Relaxed structures: CdInSbTe

In CdInSbTe, every Sb atom was replaced by P, As or Bi. Each began in the structure of CdInSbTe, and the atoms and the lattice relaxed within its symmetry.

CdInSbTe (R3m), relaxed in SCAN+rVV10 (VASP):
{"group": "R3m", "cell": {"a": 4.589, "c": 22.624}, "sites": [["Cd", "3a", 0, 0, 0.9991], ["In", "3a", 0, 0, 0.5039], ["Sb", "3a", 0, 0, 0.8772], ["Te", "3a", 0, 0, 0.3784]]}

CdInPTe (R3m), relaxed in SCAN+rVV10 (VASP):
{"group": "R3m", "cell": {"a": 4.321, "c": 21.867}, "sites": [["Cd", "3a", 0, 0, 0.0086], ["In", "3a", 0, 0, 0.4894], ["P", "3a", 0, 0, 0.124], ["Te", "3a", 0, 0, 0.6193]]}

CdInAsTe (R3m), relaxed in r2SCAN (VASP):
{"group": "R3m", "cell": {"a": 4.44, "c": 22.263}, "sites": [["As", "3a", 0, 0, 0.1238], ["Cd", "3a", 0, 0, 0.0058], ["In", "3a", 0, 0, 0.4917], ["Te", "3a", 0, 0, 0.6201]]}

CdInAsTe (R3m), relaxed in SCAN+rVV10 (VASP):
{"group": "R3m", "cell": {"a": 4.411, "c": 22.116}, "sites": [["As", "3a", 0, 0, 0.1237], ["Cd", "3a", 0, 0, 0.0059], ["In", "3a", 0, 0, 0.4917], ["Te", "3a", 0, 0, 0.6202]]}

CdInBiTe (R3m), relaxed in SCAN+rVV10 (VASP):
{"group": "R3m", "cell": {"a": 4.665, "c": 22.871}, "sites": [["Bi", "3a", 0, 0, 0.1226], ["Cd", "3a", 0, 0, 0.9984], ["In", "3a", 0, 0, 0.4977], ["Te", "3a", 0, 0, 0.6227]]}

CdInBiTe (R3m), held on the lattice of CdInSbTe, relaxed in r2SCAN (VASP):
{"group": "R3m", "cell": {"a": 4.633, "c": 22.798}, "sites": [["Bi", "3a", 0, 0, 0.8775], ["Cd", "3a", 0, 0, 0.0023], ["In", "3a", 0, 0, 0.5016], ["Te", "3a", 0, 0, 0.3772]]}

CdInBiTe (R3m), held on the lattice of CdInSbTe, relaxed in SCAN+rVV10 (VASP):
{"group": "R3m", "cell": {"a": 4.588, "c": 22.628}, "sites": [["Bi", "3a", 0, 0, 0.1223], ["Cd", "3a", 0, 0, 0.9983], ["In", "3a", 0, 0, 0.4982], ["Te", "3a", 0, 0, 0.6227]]}
